Relaxed surfaces of ThNi2Si2 (I4/mmm)

Miller indices refer to the conventional cell with roughly a = 4.1 Å, c = 9.5 Å. A slab's termination, or an adsorbate's site, needn't be the most stable one. Unless it was free, the lattice is the bulk crystal's, which may come from another functional.

A (103) slab (12 Ni, 12 Si and 6 Th atoms), relaxed in r2SCAN:
30
Lattice="4.0742 0 0 -2.0371 7.7398 0 0 0 29.3702" pbc="T T F"
Ni 2.037 1.35 8.236
Si 0 6.834 8.327
Th 2.037 4.586 8.545
Si 0 2.251 8.571
Ni 2.037 7.658 8.965
Ni 0 5.873 10.459
Si 0 3.621 10.66
Th 2.037 1.291 10.937
Si 2.037 6.672 11.164
Ni 2.037 4.346 11.533
Ni 0 2.768 12.815
Si 0 0.466 13.156
Th 0 5.82 13.451
Si 2.037 3.456 13.704
Ni 2.037 1.138 14.067
Ni 2.037 7.302 15.303
Si 2.037 4.984 15.666
Th 0 2.621 15.919
Si 2.037 0.234 16.214
Ni 0 5.672 16.555
Ni 2.037 4.094 17.837
Si 2.037 1.768 18.207
Th 2.037 7.15 18.433
Si 0 4.819 18.71
Ni 0 2.567 18.911
Ni 2.037 0.783 20.405
Th 2.037 3.854 20.825
Si 0 6.189 20.799
Si 0 1.606 21.043
Ni 2.037 7.09 21.134

A (112) slab (12 Ni, 12 Si and 6 Th atoms), relaxed in r2SCAN:
30
Lattice="5.5548 0 0 0 5.7618 0 0 0 29.2268" pbc="T T F"
Si 3.006 0 7.834
Th 4.124 2.881 8.485
Ni 1.319 1.285 8.669
Ni 1.319 4.477 8.669
Si 5.055 0 9.114
Si 1.522 2.881 10.247
Ni 5.345 1.465 10.901
Ni 5.345 4.297 10.901
Th 2.568 0 10.972
Si 3.634 2.881 11.537
Si 0.007 0 12.729
Ni 3.849 1.448 13.377
Th 1.079 2.881 13.379
Ni 3.849 4.314 13.377
Si 2.134 0 14.035
Si 4.072 2.881 15.192
Th 5.126 0 15.847
Ni 2.356 1.433 15.849
Ni 2.356 4.329 15.849
Si 0.643 2.881 16.498
Si 2.571 0 17.689
Ni 0.861 1.416 18.326
Th 3.637 2.881 18.254
Ni 0.861 4.346 18.326
Si 4.683 0 18.98
Si 1.15 2.881 20.112
Ni 4.887 1.596 20.557
Ni 4.887 4.166 20.557
Th 2.081 0 20.742
Si 3.199 2.881 21.392

A (102) slab (14 Ni, 14 Si and 7 Th atoms), relaxed in r2SCAN:
35
Lattice="4.0742 0 0 0 12.5148 0 0 0 26.3684" pbc="T T F"
Si 0 4.612 7.881
Th 2.037 2.376 8.63
Ni 2.037 5.153 8.682
Ni 2.037 11.63 8.997
Si 0 0.07 9.191
Si 2.037 9.418 9.425
Th 0 7.174 9.991
Ni 0 10.327 10.009
Ni 0 4.062 10.156
Si 0 1.862 10.923
Si 2.037 4.921 10.895
Ni 2.037 2.724 11.653
Ni 2.037 8.998 11.683
Th 2.037 12.146 11.653
Si 0 9.855 12.336
Si 2.037 6.838 12.401
Ni 0 7.658 13.145
Ni 0 1.455 13.224
Th 0 4.557 13.184
Si 2.037 2.275 13.967
Si 0 11.773 14.032
Ni 2.037 0.115 14.685
Ni 2.037 6.389 14.716
Th 2.037 9.482 14.715
Si 0 7.252 15.445
Si 2.037 4.192 15.473
Ni 0 5.051 16.212
Th 0 1.939 16.377
Ni 0 11.301 16.359
Si 2.037 12.21 16.943
Si 0 9.043 17.177
Ni 2.037 9.998 17.372
Ni 2.037 3.96 17.687
Th 2.037 6.737 17.738
Si 0 4.501 18.488

A (001) slab (6 Ni, 6 Si and 3 Th atoms), relaxed in r2SCAN with the first 5 atoms held:
15
Lattice="4.0742 0 0 0 4.0742 0 0 0 28.6233" pbc="T T F"
Si 2.037 2.037 12.559
Ni 2.037 0 13.689
Ni 0 2.037 13.689
Si 0 0 14.819
Th 2.037 2.037 16.064
Si 0 0 8.011
Ni 2.037 0 8.949
Ni 0 2.037 8.949
Si 2.037 2.037 10.044
Th 0 0 11.396
Si 0 0 17.275
Ni 2.037 0 18.471
Ni 0 2.037 18.471
Si 2.037 2.037 19.616
Th 0 0 20.522
